Relaxed crystal structures

Zr2TaSi2 (P4/mbm), relaxed in PBEsol:
{"group": "P4/mbm", "cell": {"a": 6.82, "c": 3.704}, "sites": [["Ta", "2a", 0, 0, 0], ["Zr", "4h", 0.1752, 0.6752, 0.5], ["Si", "4g", 0.3744, 0.8744, 0]]}

Ta2BeSi2 (P4/mbm), relaxed in r2SCAN:
{"group": "P4/mbm", "cell": {"a": 6.319, "c": 3.576}, "sites": [["Be", "2a", 0, 0, 0], ["Ta", "4h", 0.1693, 0.6693, 0.5], ["Si", "4g", 0.3674, 0.8674, 0]]}

Ta2AlSi2 (P4/mbm), relaxed in r2SCAN:
{"group": "P4/mbm", "cell": {"a": 6.555, "c": 3.477}, "sites": [["Al", "2a", 0, 0, 0], ["Ta", "4h", 0.1717, 0.6717, 0.5], ["Si", "4g", 0.3723, 0.8723, 0]]}

Zr2TaSi2 (Cmmm), relaxed in r2SCAN:
{"group": "Cmmm", "cell": {"a": 9.816, "b": 9.971, "c": 3.576}, "sites": [["Zr", "4e", 0.25, 0.25, 0], ["Ta", "4h", 0.1693, 0, 0.5], ["Zr", "4j", 0, 0.3269, 0.5], ["Si", "4g", 0.3721, 0, 0], ["Si", "4i", 0, 0.12, 0]]}

Zr2TaSi2 (Immm), relaxed in r2SCAN:
{"group": "Immm", "cell": {"a": 8.213, "b": 5.781, "c": 3.786}, "sites": [["Ta", "2a", 0, 0, 0], ["Zr", "4f", 0.2147, 0.5, 0], ["Si", "4h", 0, 0.2973, 0.5]]}
